Relaxed structures from a DFT study of these cases:
- the reaction O-H* + MoCl5 → O-MoCl4* + HCl at a full inhibitor layer of (dimethylamino)trimethylsilane (bound by SiMe3(NMe2) + H* → SiC3H9* + C2H7N; 2.8 per nm²), less one molecule per cell, on amorphous SiO2 with 4.1 OH per nm²
- MoCl5 adsorbed on a full inhibitor layer of (dimethylamino)trimethylsilane (bound by SiMe3(NMe2) + H* → SiC3H9* + C2H7N; 2.8 per nm²), less one molecule per cell, on amorphous SiO2 with 4.1 OH per nm²
- the reaction O-[C3H9Si]* + MoCl5 → O-MoCl4* + [C3H9Si]Cl at a full inhibitor layer of (dimethylamino)trimethylsilane (bound by SiMe3(NMe2) + H* → SiC3H9* + C2H7N; 2.8 per nm²), less one molecule per cell, on amorphous SiO2 with 4.1 OH per nm²
- MoCl5 adsorbed on a full inhibitor layer of (dimethylamino)trimethylsilane (bound by SiMe3(NMe2) + H* → SiC3H9* + C2H7N; 2.8 per nm²) on amorphous SiO2 with 4.1 OH per nm²
- the reaction O-H* + MoCl5 → O-MoCl4* + HCl at a full inhibitor layer of (dimethylamino)trimethylsilane (bound by SiMe3(NMe2) + H* → SiC3H9* + C2H7N; 2.8 per nm²) on amorphous SiO2 with 4.1 OH per nm²
- the reaction O-[C3H9Si]* + MoCl5 → O-MoCl4* + [C3H9Si]Cl at a full inhibitor layer of (dimethylamino)trimethylsilane (bound by SiMe3(NMe2) + H* → SiC3H9* + C2H7N; 2.8 per nm²) on amorphous SiO2 with 4.1 OH per nm²

They can include metastable forms and reference structures, such as a clean host or a free molecule. Learned potentials proposed many of the starting structures, and made any amorphous part.

A slab (C12Cl5H44MoO60Si33, net moment 1 μB), relaxed in r2SCAN+rVV10 with the first 34 atoms held:
155
Lattice="12.0481 0 0 -0.1842 12.0409 0 0 0 30" pbc="T T F"
H 6.495 8.504 6
H 1.397 2.37 6.221
H 5.891 4.253 6.189
H 11.44 11.547 6.235
O 0.269 11.591 6.618
O 0.771 2.226 6.933
O 8.161 3.645 7.092
H 10.633 4.226 7.212
Si 6.606 3.958 7.436
Si 6.571 8.685 7.449
Si 0.771 0.764 7.654
O 7.192 10.182 7.744
H 2.94 4.14 7.884
Si 9.444 3.98 8.027
O 5.941 2.668 8.148
O 7.549 7.546 8.092
O 5.076 8.57 8.086
O 2.237 0.405 8.21
O 6.488 5.182 8.481
O 9.145 0.083 8.704
O 11.695 0.874 8.784
O 9.067 5.368 8.81
O 3.884 10.753 8.875
O 9.703 2.679 8.951
Si 7.654 6.183 8.968
Si 7.948 10.878 9.001
Si 3.326 0.06 9.346
Si 10.2 1.178 9.301
Si 4.285 9.267 9.312
O 8.806 9.659 9.647
O 2.968 8.441 9.835
O 6.863 11.426 10.101
O 5.329 9.28 10.562
O 2.308 11.819 10.685
Si 3.008 4.298 9.328
O 3.02 5.895 9.454
O 4.471 1.162 9.663
Si 5.357 2.518 9.658
O 4.373 3.743 9.989
O 1.795 3.602 10.15
O 7.298 6.459 10.514
Si 2.855 7.018 10.571
O 6.545 2.644 10.76
O 10.335 1.1 10.909
Si 9.211 9.492 11.214
O 1.413 6.768 11.277
O 10.682 10.049 11.508
O 11.748 3.255 11.579
O 4.145 7.028 11.573
Si 1.316 3.312 11.675
O 9.023 7.972 11.702
Si 7.108 11.481 11.719
O 9.046 3.18 11.767
Si 10.453 2.361 11.936
Si 7.691 7.08 11.939
Si 4.984 8.391 11.911
Si 7.598 2.467 11.975
Si 2.003 0.294 12.13
O 7.895 0.883 12.072
O 8.194 10.371 12.096
O 1.995 1.926 12.213
O 0.312 11.854 12.382
O 6.424 7.959 12.523
O 1.74 4.568 12.643
Si 1.192 6.105 12.75
Si 11.386 10.657 12.832
O 5.903 11.228 12.774
O 4.01 9.237 12.876
O 8.014 5.955 13.034
O 2.754 11.598 13.234
O 10.688 1.855 13.443
O 7.049 2.877 13.445
O 11.743 6.074 13.373
O 0.212 9.405 13.376
O 1.948 7.205 13.695
Si 3.367 10.271 13.941
O 10.332 11.313 13.898
Si 1.138 8.483 14.338
Si 5.917 11.334 14.419
Si 10.189 0.765 14.528
Si 8.351 6.149 14.621
H 6.675 7.599 14.738
O 6.061 0.856 14.81
O 8.635 1.146 14.821
Si 7.236 1.958 14.786
H 4.157 3.221 14.821
O 9.735 6.992 14.753
H 4.897 4.827 14.879
Si 11.266 6.515 14.887
O 2.29 9.482 14.863
O 4.517 10.734 14.954
H 2.015 0.816 15.103
O 7.116 10.539 15.127
O 7.117 6.959 15.308
O 8.659 4.782 15.381
O 0.117 7.801 15.389
C 4.436 4.042 15.485
H 1.371 2.389 15.571
H 7.977 4.173 15.719
O 10.934 0.904 15.935
H 3.515 4.448 15.912
O 11.511 5.327 15.928
C 1.667 1.408 15.952
H -0.08 10.289 15.977
O 6.995 2.901 16.081
H 9.799 9.747 16.103
H 2.522 1.543 16.617
H 8.94 8.31 16.633
Si 7.481 10.286 16.748
Si 0.251 0.567 16.819
Si 5.592 3.48 16.83
C 9.081 9.37 16.832
C 0.291 10.766 16.883
H 5.918 8.378 16.986
H 1.344 10.51 16.995
H 4.654 1.225 17.29
H 6.592 5.696 17.338
H 8.727 0.418 17.368
H 10.166 3.028 17.397
H 6.97 0.516 17.509
H 1.478 3.693 17.489
C 6.088 9.318 17.512
H 5.164 9.9 17.503
Si 11.491 5.132 17.58
H 11.79 10.331 17.72
C 7.647 11.906 17.654
Cl 2.8 8.093 17.816
H 9.52 9.479 17.827
C 4.861 2.125 17.872
H 9.182 4.408 17.877
C 6.133 4.889 17.912
H 1.87 5.376 17.854
C 10.148 3.923 18.022
C 1.158 4.569 18.054
H 11.778 7.56 18.059
H 10.093 7.069 18.232
H 3.919 2.467 18.312
H 5.261 5.303 18.428
C 11.124 6.759 18.412
C 0.021 1.147 18.568
H 6.326 9.081 18.554
H 5.525 1.854 18.695
H 0.035 2.227 18.691
H 6.838 4.555 18.676
H 7.712 11.692 18.726
H 11.126 0.769 18.973
H 10.219 3.615 19.068
H 1.221 4.332 19.119
H 0.832 0.725 19.17
Cl 3.171 11.037 19.223
H 11.259 6.663 19.493
Mo 2.656 8.876 19.873
Cl 0.695 9.636 20.644
Cl 2.139 6.804 20.748
Cl 4.443 8.931 21.225

A slab (C12Cl5H44MoO60Si33, net moment 1 μB), relaxed in r2SCAN+rVV10 with the first 34 atoms held:
155
Lattice="12.0481 0 0 -0.1842 12.0409 0 0 0 30" pbc="T T F"
H 6.495 8.504 6
H 1.397 2.37 6.221
H 5.891 4.253 6.189
H 11.44 11.547 6.235
O 0.269 11.591 6.618
O 0.771 2.226 6.933
O 8.161 3.645 7.092
H 10.633 4.226 7.212
Si 6.606 3.958 7.436
Si 6.571 8.685 7.449
Si 0.771 0.764 7.654
O 7.192 10.182 7.744
H 2.94 4.14 7.884
Si 9.444 3.98 8.027
O 5.941 2.668 8.148
O 7.549 7.546 8.092
O 5.076 8.57 8.086
O 2.237 0.405 8.21
O 6.488 5.182 8.481
O 9.145 0.083 8.704
O 11.695 0.874 8.784
O 9.067 5.368 8.81
O 3.884 10.753 8.875
O 9.703 2.679 8.951
Si 7.654 6.183 8.968
Si 7.948 10.878 9.001
Si 3.326 0.06 9.346
Si 10.2 1.178 9.301
Si 4.285 9.267 9.312
O 8.806 9.659 9.647
O 2.968 8.441 9.835
O 6.863 11.426 10.101
O 5.329 9.28 10.562
O 2.308 11.819 10.685
Si 3.008 4.295 9.329
O 3.022 5.892 9.46
O 4.47 1.162 9.66
Si 5.358 2.515 9.658
O 4.372 3.74 9.991
O 1.792 3.6 10.149
O 7.295 6.476 10.505
Si 2.858 7.02 10.571
O 6.541 2.634 10.763
O 10.344 1.102 10.908
Si 9.186 9.49 11.223
O 1.412 6.775 11.274
O 10.659 10.045 11.52
O 11.74 3.269 11.584
O 4.136 7.034 11.584
Si 1.308 3.309 11.67
O 9.019 7.971 11.727
Si 7.096 11.497 11.717
O 9.04 3.176 11.755
Si 10.447 2.364 11.936
Si 7.689 7.07 11.943
Si 4.996 8.389 11.918
Si 7.594 2.465 11.982
Si 1.99 0.288 12.126
O 7.916 0.885 12.074
O 8.156 10.361 12.098
O 1.979 1.921 12.212
O 0.3 11.845 12.368
O 6.423 7.925 12.527
O 1.74 4.565 12.64
Si 1.196 6.102 12.739
O 5.86 11.305 12.749
Si 11.375 10.655 12.832
O 4.032 9.246 12.889
O 8.046 5.875 12.951
O 2.727 11.591 13.238
O 10.707 1.842 13.436
O 7.027 2.888 13.441
O 11.742 6.071 13.361
O 0.206 9.404 13.383
O 1.938 7.195 13.703
Si 3.374 10.279 13.944
O 10.328 11.31 13.904
Si 1.137 8.483 14.334
Si 5.904 11.402 14.396
Si 10.186 0.764 14.524
Si 8.57 5.679 14.466
O 9.222 4.194 14.568
O 6.088 0.908 14.835
O 8.647 1.161 14.833
Si 7.269 2.022 14.821
H 4.862 4.24 14.754
Si 11.31 6.471 14.892
O 9.721 6.766 14.866
O 2.302 9.468 14.86
H 1.959 0.976 15.047
O 7.115 10.565 15.025
O 4.507 10.797 14.951
H 9.957 4.08 15.181
H 6.478 5.66 15.207
O 0.099 7.792 15.382
O 7.344 5.974 15.482
H 1.324 2.513 15.627
C 4.597 4.407 15.804
O 10.944 0.909 15.93
C 1.644 1.516 15.943
H 3.576 4.034 15.921
O 11.626 5.257 15.907
H 4.552 5.488 15.982
H 9.396 8.72 16.021
H 0.053 10.327 15.968
O 7.059 2.941 16.121
H 6.364 7.907 16.422
H 9.856 10.386 16.368
H 2.526 1.62 16.576
Si 7.441 10.12 16.601
C 9.201 9.571 16.672
Si 0.269 0.61 16.809
C 0.395 10.82 16.876
Si 5.767 3.528 16.991
H 5.224 9.156 16.965
H 1.459 10.616 16.998
C 6.243 8.778 17.068
H 4.609 1.333 17.15
H 10.205 2.961 17.314
H 8.081 0.365 17.469
H 9.159 4.365 17.524
H 1.451 3.61 17.639
Si 11.503 5.091 17.571
Cl 2.754 7.895 17.67
H 9.472 9.293 17.694
H -0.144 10.363 17.709
C 7.208 11.593 17.715
H 6.191 11.978 17.654
C 4.872 2.135 17.842
C 10.096 3.906 17.853
H 6.923 5.543 17.881
H 1.86 5.287 18.004
H 10.067 7.043 18.031
H 11.765 7.522 18.057
H 6.388 8.457 18.103
C 1.116 4.503 18.167
H 3.95 2.514 18.294
C 6.393 4.688 18.303
C 11.068 6.729 18.337
C 0.008 1.145 18.572
H 5.478 1.709 18.643
H 11.967 2.215 18.729
H 7.383 11.304 18.756
H 9.982 3.667 18.914
H 5.544 5.064 18.882
H 11.156 0.666 18.968
H 7.058 4.17 18.998
Cl 3.628 10.801 18.956
H 0.856 0.785 19.164
H 1.102 4.281 19.236
H 11.073 6.646 19.428
Mo 2.887 8.745 19.699
Cl 1.083 9.773 20.552
Cl 2.165 6.797 20.709
Cl 4.773 8.581 20.907

A slab (C12Cl5H44MoO60Si33, net moment 1 μB), relaxed in r2SCAN+rVV10 with the first 34 atoms held:
155
Lattice="12.0481 0 0 -0.1842 12.0409 0 0 0 30" pbc="T T F"
H 6.495 8.504 6
H 1.397 2.37 6.221
H 5.891 4.253 6.189
H 11.44 11.547 6.235
O 0.269 11.591 6.618
O 0.771 2.226 6.933
O 8.161 3.645 7.092
H 10.633 4.226 7.212
Si 6.606 3.958 7.436
Si 6.571 8.685 7.449
Si 0.771 0.764 7.654
O 7.192 10.182 7.744
H 2.94 4.14 7.884
Si 9.444 3.98 8.027
O 5.941 2.668 8.148
O 7.549 7.546 8.092
O 5.076 8.57 8.086
O 2.237 0.405 8.21
O 6.488 5.182 8.481
O 9.145 0.083 8.704
O 11.695 0.874 8.784
O 9.067 5.368 8.81
O 3.884 10.753 8.875
O 9.703 2.679 8.951
Si 7.654 6.183 8.968
Si 7.948 10.878 9.001
Si 3.326 0.06 9.346
Si 10.2 1.178 9.301
Si 4.285 9.267 9.312
O 8.806 9.659 9.647
O 2.968 8.441 9.835
O 6.863 11.426 10.101
O 5.329 9.28 10.562
O 2.308 11.819 10.685
Si 3.007 4.298 9.328
O 3.021 5.894 9.453
O 4.471 1.162 9.663
Si 5.357 2.518 9.657
O 4.371 3.742 9.99
O 1.793 3.601 10.149
O 7.299 6.458 10.515
Si 2.854 7.017 10.57
O 6.546 2.645 10.757
O 10.335 1.1 10.91
Si 9.21 9.492 11.214
O 1.412 6.767 11.274
O 10.681 10.049 11.51
O 11.748 3.254 11.581
O 4.144 7.028 11.572
Si 1.316 3.311 11.674
O 9.022 7.973 11.704
Si 7.108 11.482 11.718
O 9.045 3.18 11.768
Si 10.452 2.361 11.938
Si 7.69 7.08 11.941
Si 4.983 8.391 11.91
Si 7.596 2.469 11.974
Si 2.002 0.293 12.13
O 7.892 0.884 12.073
O 8.194 10.372 12.096
O 1.996 1.925 12.213
O 0.311 11.855 12.383
O 6.422 7.959 12.523
O 1.74 4.568 12.641
Si 1.191 6.105 12.748
Si 11.383 10.659 12.834
O 5.902 11.226 12.773
O 4.008 9.238 12.873
O 8.014 5.957 13.038
O 2.752 11.599 13.237
O 10.687 1.857 13.446
O 7.043 2.881 13.441
O 11.743 6.074 13.372
O 0.208 9.408 13.382
O 1.946 7.206 13.692
Si 3.366 10.27 13.941
O 10.327 11.318 13.897
Si 1.137 8.482 14.337
Si 5.916 11.336 14.417
Si 10.181 0.768 14.53
Si 8.348 6.152 14.625
H 6.682 7.616 14.743
O 6.055 0.858 14.804
O 8.628 1.157 14.821
Si 7.226 1.965 14.784
H 4.111 3.145 14.797
H 4.853 4.751 14.807
O 9.736 6.988 14.757
Si 11.268 6.512 14.888
O 2.292 9.479 14.862
H 1.924 0.905 15.025
O 4.518 10.731 14.953
O 7.118 10.549 15.128
O 7.121 6.973 15.31
C 4.391 3.986 15.437
O 8.644 4.785 15.389
O 0.119 7.798 15.39
H 1.334 2.46 15.605
H 7.955 4.184 15.727
H 3.468 4.405 15.849
O 10.919 0.902 15.942
C 1.634 1.457 15.921
O 11.514 5.322 15.927
H -0.018 10.311 15.968
O 6.969 2.908 16.076
H 9.827 9.843 16.116
H 2.526 1.546 16.543
H 9.001 8.365 16.579
Si 7.494 10.304 16.748
Si 0.25 0.591 16.813
Si 5.545 3.468 16.801
C 9.111 9.419 16.821
C 0.323 10.795 16.881
H 5.978 8.358 17.019
H 1.38 10.561 17.016
H 4.647 1.2 17.284
H 6.458 5.726 17.289
H 8.695 0.461 17.362
H 10.182 3.016 17.392
H 6.937 0.514 17.526
H 1.487 3.706 17.508
C 6.116 9.319 17.518
H 5.179 9.877 17.473
Si 11.487 5.13 17.579
H 11.812 10.351 17.706
C 7.633 11.925 17.656
Cl 2.808 8.091 17.808
H 9.536 9.499 17.825
C 4.83 2.113 17.855
H 9.185 4.386 17.871
C 6.038 4.903 17.871
H 1.865 5.394 17.858
C 10.156 3.91 18.018
H 11.736 7.568 18.039
C 1.158 4.585 18.063
H 10.063 7.047 18.233
H 3.878 2.441 18.281
H 5.158 5.283 18.398
C 11.102 6.757 18.404
C 0.033 1.163 18.567
H 6.767 4.6 18.626
H 6.339 9.123 18.571
H 5.492 1.866 18.689
H 0.063 2.24 18.703
H 7.716 11.708 18.726
H 11.132 0.795 18.969
H 10.227 3.601 19.064
H 1.219 4.357 19.13
H 0.836 0.722 19.165
Cl 3.207 11.032 19.278
H 11.249 6.672 19.485
Mo 2.672 8.86 19.867
Cl 0.701 9.63 20.615
Cl 2.134 6.808 20.77
Cl 4.48 8.875 21.198

A slab (C12H44O60Si33), relaxed in r2SCAN+rVV10 with the first 34 atoms held:
149
Lattice="12.0481 0 0 -0.1842 12.0409 0 0 0 27.5" pbc="T T F"
H 6.495 8.504 6
H 1.397 2.37 6.221
H 5.891 4.253 6.189
H 11.44 11.547 6.235
O 0.269 11.591 6.618
O 0.771 2.226 6.933
O 8.161 3.645 7.092
H 10.633 4.226 7.212
Si 6.606 3.958 7.436
Si 6.571 8.685 7.449
Si 0.771 0.764 7.654
O 7.192 10.182 7.743
H 2.94 4.14 7.884
Si 9.444 3.98 8.027
O 5.941 2.668 8.148
O 7.549 7.546 8.092
O 5.076 8.57 8.086
O 2.237 0.405 8.21
O 6.488 5.182 8.481
O 9.145 0.083 8.704
O 11.695 0.874 8.784
O 9.067 5.368 8.81
O 3.884 10.753 8.875
O 9.703 2.679 8.951
Si 7.654 6.183 8.968
Si 7.948 10.878 9
Si 3.326 0.06 9.347
Si 10.2 1.178 9.301
Si 4.285 9.267 9.312
O 8.806 9.659 9.647
O 2.968 8.441 9.835
O 6.863 11.426 10.101
O 5.329 9.28 10.562
O 2.308 11.819 10.685
Si 3.008 4.298 9.329
O 3.023 5.895 9.454
O 4.472 1.161 9.663
Si 5.358 2.517 9.658
O 4.372 3.741 9.991
O 1.794 3.605 10.153
O 7.298 6.458 10.514
Si 2.856 7.018 10.571
O 6.546 2.644 10.761
O 10.334 1.096 10.909
Si 9.212 9.49 11.213
O 1.414 6.771 11.276
O 10.683 10.047 11.504
O 11.748 3.25 11.583
O 4.145 7.029 11.574
Si 1.316 3.314 11.678
O 9.021 7.971 11.704
Si 7.109 11.478 11.718
O 9.048 3.176 11.771
Si 10.454 2.354 11.94
Si 7.688 7.08 11.941
Si 4.981 8.394 11.912
Si 7.599 2.465 11.975
Si 2.001 0.296 12.127
O 7.892 0.881 12.074
O 8.198 10.371 12.097
O 1.998 1.928 12.215
O 0.308 11.862 12.376
O 6.422 7.962 12.524
O 1.731 4.571 12.647
Si 1.185 6.111 12.749
Si 11.392 10.656 12.825
O 5.905 11.218 12.774
O 4.004 9.236 12.879
O 8.006 5.955 13.038
O 2.75 11.597 13.23
O 10.691 1.846 13.447
O 7.055 2.875 13.448
O 11.731 6.091 13.358
O 0.229 9.409 13.358
O 1.942 7.204 13.7
Si 3.359 10.27 13.943
O 10.34 11.303 13.9
Si 1.138 8.488 14.337
Si 5.914 11.327 14.418
Si 10.193 0.752 14.531
Si 8.338 6.153 14.626
H 6.663 7.607 14.747
O 6.066 0.849 14.805
O 8.64 1.134 14.822
Si 7.243 1.95 14.784
H 4.156 3.109 14.783
H 4.874 4.726 14.799
O 9.721 6.998 14.753
Si 11.255 6.531 14.874
O 2.283 9.49 14.872
H 1.913 0.765 15.01
O 4.51 10.739 14.952
O 7.102 10.527 15.142
O 7.101 6.961 15.312
C 4.418 3.954 15.425
O 8.647 4.791 15.395
O 0.097 7.821 15.376
H 1.405 2.35 15.584
H 7.967 4.177 15.728
H 3.487 4.361 15.829
O 10.934 0.887 15.943
C 1.666 1.338 15.905
O 11.52 5.342 15.91
O 6.996 2.888 16.082
H -0.063 10.233 16.077
H 9.72 9.594 16.167
H 2.573 1.393 16.508
H 8.782 8.225 16.749
Si 0.253 0.551 16.823
Si 5.567 3.447 16.796
Si 7.422 10.274 16.773
C 8.977 9.283 16.903
H 5.735 8.469 16.985
C 0.248 10.75 16.983
H 1.28 10.465 17.196
H 4.694 1.171 17.284
H 6.486 5.7 17.283
H 8.773 0.36 17.354
H 10.215 3.074 17.418
H 1.545 3.707 17.441
H 7.026 0.549 17.515
C 5.974 9.381 17.534
Si 11.563 5.162 17.561
H 5.08 10.007 17.562
H 1.947 5.406 17.703
C 7.67 11.896 17.658
H 11.666 10.375 17.792
C 4.853 2.09 17.851
H 9.258 4.467 17.909
C 6.061 4.881 17.865
H 9.411 9.414 17.897
C 10.22 3.969 18.043
C 1.249 4.61 17.978
H -0.086 7.561 18.095
H 10.246 7.163 18.195
H 3.888 2.411 18.256
H 5.183 5.269 18.389
C 11.251 6.793 18.406
C 0.068 1.209 18.552
H 0.133 2.29 18.634
H 6.788 4.573 18.621
H 6.22 9.093 18.56
H 5.506 1.864 18.698
H 7.739 11.691 18.731
H 11.162 0.893 18.981
H 1.366 4.422 19.048
H 10.302 3.663 19.088
H 0.864 0.776 19.166
H 11.335 6.669 19.489

A slab (C12H44O60Si33), relaxed in r2SCAN+rVV10 with the first 34 atoms held:
149
Lattice="12.0481 0 0 -0.1842 12.0409 0 0 0 27.5" pbc="T T F"
H 6.495 8.504 6
H 1.397 2.37 6.221
H 5.891 4.253 6.189
H 11.44 11.547 6.235
O 0.269 11.591 6.618
O 0.771 2.226 6.933
O 8.161 3.645 7.092
H 10.633 4.226 7.212
Si 6.606 3.958 7.436
Si 6.571 8.685 7.449
Si 0.771 0.764 7.654
O 7.192 10.182 7.743
H 2.94 4.14 7.884
Si 9.444 3.98 8.027
O 5.941 2.668 8.148
O 7.549 7.546 8.092
O 5.076 8.57 8.086
O 2.237 0.405 8.21
O 6.488 5.182 8.481
O 9.145 0.083 8.704
O 11.695 0.874 8.784
O 9.067 5.368 8.81
O 3.884 10.753 8.875
O 9.703 2.679 8.951
Si 7.654 6.183 8.968
Si 7.948 10.878 9
Si 3.326 0.06 9.347
Si 10.2 1.178 9.301
Si 4.285 9.267 9.312
O 8.806 9.659 9.647
O 2.968 8.441 9.835
O 6.863 11.426 10.101
O 5.329 9.28 10.562
O 2.308 11.819 10.685
Si 3.011 4.298 9.331
O 3.019 5.894 9.468
O 4.469 1.162 9.659
Si 5.358 2.513 9.659
O 4.376 3.742 9.99
O 1.795 3.605 10.153
O 7.304 6.465 10.515
Si 2.858 7.024 10.578
O 6.534 2.616 10.777
O 10.348 1.098 10.904
Si 9.188 9.476 11.218
O 1.418 6.786 11.295
O 10.668 10.021 11.489
O 11.742 3.276 11.587
O 4.134 7.04 11.591
O 9.044 3.172 11.722
Si 1.311 3.32 11.675
O 9.016 7.96 11.733
Si 7.103 11.488 11.712
Si 10.452 2.365 11.925
Si 4.989 8.398 11.923
Si 7.609 2.453 11.976
Si 7.679 7.067 11.959
Si 1.985 0.297 12.123
O 7.927 0.872 12.091
O 8.161 10.353 12.094
O 1.978 1.93 12.215
O 0.292 11.853 12.344
O 6.419 7.942 12.526
O 1.744 4.574 12.647
O 5.852 11.298 12.724
Si 1.211 6.114 12.762
Si 11.382 10.645 12.795
O 4.016 9.261 12.884
O 8.005 5.897 13.006
O 2.717 11.616 13.25
O 0.24 9.413 13.338
O 10.699 1.822 13.417
O 11.762 6.082 13.394
O 7.096 2.875 13.457
O 1.946 7.211 13.728
O 10.301 11.278 13.845
Si 3.365 10.297 13.941
Si 1.145 8.513 14.332
O 9.438 4.188 14.419
Si 5.91 11.37 14.367
Si 10.226 0.725 14.498
Si 8.654 5.618 14.456
H 4.146 2.966 14.71
O 6.143 0.87 14.821
Si 7.312 1.988 14.817
O 9.713 6.817 14.812
O 8.709 1.16 14.915
H 4.748 4.623 14.856
Si 11.301 6.539 14.899
O 2.295 9.501 14.874
O 4.508 10.807 14.943
H 10.176 4.086 15.031
O 7.111 10.504 14.966
C 4.33 3.781 15.415
O 0.078 7.869 15.377
O 7.534 5.599 15.617
O 11.12 0.811 15.819
H 3.362 4.096 15.817
H 7.361 4.685 15.902
H 9.563 8.903 15.876
O 11.599 5.373 15.982
H 6.527 7.656 16.043
O 6.991 2.93 16.105
H 9.742 10.582 16.374
Si 7.405 9.936 16.504
H 1.4 10.919 16.533
C 9.226 9.648 16.595
H 2.048 1.559 16.804
Si 5.47 3.262 16.789
C 6.362 8.43 16.793
H 5.304 8.703 16.783
H 0.789 2.782 16.854
H -0.102 10.095 16.967
H 4.577 0.956 17.061
Si 11.915 0.522 17.231
C 0.557 10.926 17.223
C 1.147 1.872 17.336
H 7.579 0.161 17.545
H 10.687 3.127 17.534
H 6.006 5.582 17.543
H 9.527 9.33 17.594
C 4.82 1.793 17.716
Si 11.611 5.418 17.657
H 1.871 4.478 17.844
H 6.584 7.989 17.77
C 6.933 11.234 17.755
H 5.852 11.37 17.789
H 1.86 6.244 17.867
H 9.812 7.085 17.906
C 5.739 4.637 18.015
H 11.395 7.875 17.986
H 9.481 4.29 18.064
H 3.908 2.092 18.239
C 10.529 3.996 18.171
C 1.336 5.35 18.218
H 0.956 10.734 18.224
C 10.835 6.987 18.279
H 1.429 2.115 18.363
H 9.898 1.274 18.515
H 5.534 1.451 18.467
C 10.673 0.517 18.628
H 4.813 4.792 18.575
H 6.519 4.379 18.736
H 9.997 11.585 18.682
H 7.255 10.921 18.752
H 10.685 3.688 19.206
H 1.396 5.34 19.309
H 10.787 6.96 19.372
H 11.171 0.687 19.587

A slab (C12H44O60Si33), relaxed in r2SCAN+rVV10 with the first 34 atoms held:
149
Lattice="12.0481 0 0 -0.1842 12.0409 0 0 0 27.5" pbc="T T F"
H 6.495 8.504 6
H 1.397 2.37 6.221
H 5.891 4.253 6.189
H 11.44 11.547 6.235
O 0.269 11.591 6.618
O 0.771 2.226 6.933
O 8.161 3.645 7.092
H 10.633 4.226 7.212
Si 6.606 3.958 7.436
Si 6.571 8.685 7.449
Si 0.771 0.764 7.654
O 7.192 10.182 7.743
H 2.94 4.14 7.884
Si 9.444 3.98 8.027
O 5.941 2.668 8.148
O 7.549 7.546 8.092
O 5.076 8.57 8.086
O 2.237 0.405 8.21
O 6.488 5.182 8.481
O 9.145 0.083 8.704
O 11.695 0.874 8.784
O 9.067 5.368 8.81
O 3.884 10.753 8.875
O 9.703 2.679 8.951
Si 7.654 6.183 8.968
Si 7.948 10.878 9
Si 3.326 0.06 9.347
Si 10.2 1.178 9.301
Si 4.285 9.267 9.312
O 8.806 9.659 9.647
O 2.968 8.441 9.835
O 6.863 11.426 10.101
O 5.329 9.28 10.562
O 2.308 11.819 10.685
Si 3.021 4.299 9.326
O 3.059 5.895 9.455
O 4.474 1.157 9.659
Si 5.364 2.509 9.664
O 4.376 3.732 9.994
O 1.792 3.62 10.138
O 7.284 6.47 10.508
Si 2.869 7.02 10.565
O 6.533 2.618 10.789
O 10.338 1.101 10.904
O 1.418 6.776 11.248
Si 9.183 9.465 11.218
O 11.725 3.289 11.547
O 10.661 10.006 11.498
O 4.128 7.049 11.599
Si 1.293 3.327 11.654
O 9 7.949 11.73
Si 7.104 11.478 11.72
O 9.033 3.17 11.753
Si 10.448 2.371 11.919
Si 4.976 8.411 11.928
Si 7.597 2.443 11.999
Si 7.66 7.062 11.953
Si 1.957 0.304 12.107
O 7.925 0.863 12.078
O 8.165 10.344 12.1
O 1.952 1.935 12.194
O 0.262 11.857 12.294
O 6.404 7.943 12.537
O 1.723 4.575 12.631
Si 1.192 6.116 12.713
Si 11.386 10.643 12.789
O 5.886 11.259 12.77
O 4.005 9.274 12.895
O 7.965 5.878 12.992
O 2.657 11.607 13.242
O 11.719 6.113 13.281
O 0.252 9.414 13.322
O 10.736 1.849 13.411
O 7.081 2.832 13.484
O 1.93 7.198 13.694
Si 3.318 10.307 13.941
O 10.35 11.285 13.875
Si 1.128 8.491 14.316
Si 5.892 11.34 14.417
Si 10.281 0.749 14.499
Si 8.556 5.641 14.478
O 9.24 4.176 14.588
H 5.232 4.552 14.74
Si 11.285 6.496 14.813
O 9.699 6.773 14.787
O 6.2 0.826 14.865
O 8.745 1.103 14.872
Si 7.36 1.958 14.852
O 2.268 9.484 14.883
O 4.435 10.865 14.939
H 10.066 4.117 15.084
H 5.461 7.761 15.097
O 6.952 10.36 15.135
H 3.908 3.505 15.243
O 0.054 7.814 15.33
H 6.699 6.438 15.452
C 4.657 4.216 15.604
O 7.384 5.776 15.579
O 11.185 0.904 15.823
O 11.627 5.264 15.796
H 4.119 5.079 16.003
C 5.393 8.124 16.129
O 7.136 2.838 16.171
H 4.381 8.517 16.241
H 8.833 8.294 16.253
H 10.989 9.905 16.356
Si 6.657 9.459 16.515
H 0.609 10.408 16.646
H 5.486 7.279 16.818
H 4.483 1.283 16.925
Si 5.752 3.418 16.898
C 11.641 10.44 17.047
H 1.638 3.556 17.125
C 8.27 8.734 17.075
Si 11.289 0.156 17.304
H 10.415 3.019 17.306
H 8.681 11.837 17.416
Si 11.764 5.081 17.453
H 2.16 5.195 17.518
H 8.894 9.493 17.549
H 4.957 10.907 17.597
C 4.805 2.009 17.674
H 9.414 4.404 17.725
H 1.478 1.092 17.784
C 1.426 4.42 17.757
H 8.085 7.947 17.812
C 10.381 3.927 17.911
H 6.896 5.384 17.909
C 5.951 10.542 17.857
H 10.594 7.198 18.012
H 0.296 7.419 18.046
H 11.643 9.887 17.99
C 9.603 0.227 18.096
H 6.586 11.406 18.062
H 3.911 2.407 18.165
C 0.529 1.027 18.323
H 9.284 1.249 18.307
C 6.281 4.561 18.271
C 11.539 6.725 18.295
H 5.392 1.482 18.429
H 0.23 2.034 18.61
H 1.579 4.125 18.798
H 5.405 4.974 18.78
H 5.867 9.969 18.785
H 10.409 3.634 18.964
H 6.857 4.004 19.015
H 9.388 11.699 19.029
H 0.711 0.459 19.24
H 11.529 6.591 19.381
